Relaxed point defects in Ru2Sn3 (I-42m)

Each is one defect in a periodic cell, named by the atoms that it adds and removes. Nearby atoms may have rearranged, and its site needn't be the most stable one. Unless it was free, the lattice is the bulk crystal's, which may come from another functional.

One Sn vacancy (Ru20Sn29), relaxed in r2SCAN:
49
Lattice="0 0 10.0749 -10.2005 -3.4002 -5.0375 3.4002 -10.2005 5.0375" pbc="T T T"
Sn -9.036 -4.483 -2.316
Ru -4.488 -4.394 -0.833
Sn -6.816 -10.272 -0.055
Sn -6.784 -3.172 0.111
Ru -4.497 -9.297 0.757
Ru -2.345 -4.457 0.805
Ru -4.343 -2.363 0.912
Ru -8.866 -2.956 1.978
Sn -2.285 -9.051 2.248
Sn -4.566 -11.395 2.342
Sn -4.533 -4.632 2.265
Sn -2.165 -2.257 2.327
Sn -5.693 -7.957 2.597
Sn -1.192 -5.753 2.64
Sn -8.028 -5.277 3.008
Ru -1.044 -7.885 4.147
Ru -7.836 -7.728 4.075
Ru -5.707 -5.819 4.19
Ru 0.974 -5.78 4.164
Ru -5.726 -12.576 4.321
Ru -0.962 -1.067 4.284
Sn -0.342 -3.527 4.816
Sn -0.03 -10.22 5.025
Sn -3.409 -6.902 5.021
Sn -6.921 -10.154 5.126
Sn -6.655 -3.446 5.102
Ru -5.824 -7.878 5.9
Ru 1.033 -7.871 5.888
Ru -1.078 -5.829 5.904
Ru -7.83 -5.743 5.895
Sn 1.169 -5.584 7.241
Sn -5.61 -5.674 7.345
Sn -1.156 -8.004 7.362
Sn -7.995 -7.912 7.387
Sn -0.988 -0.908 7.538
Sn -4.536 -2.227 7.722
Sn -2.232 -11.391 7.829
Sn -4.623 -9.198 7.773
Sn -2.241 -4.557 7.783
Sn 2.252 -8.96 7.851
Ru -4.746 -11.746 8.661
Ru -2.398 -9.166 9.242
Ru -2.346 -2.339 9.174
Sn -3.477 -6.799 9.997
Sn -0.047 -10.218 10.107
Sn 0.004 -3.418 10.072
Ru -2.426 -11.289 10.846
Ru 2.325 -9.181 10.809
Sn 1.204 -7.981 12.809
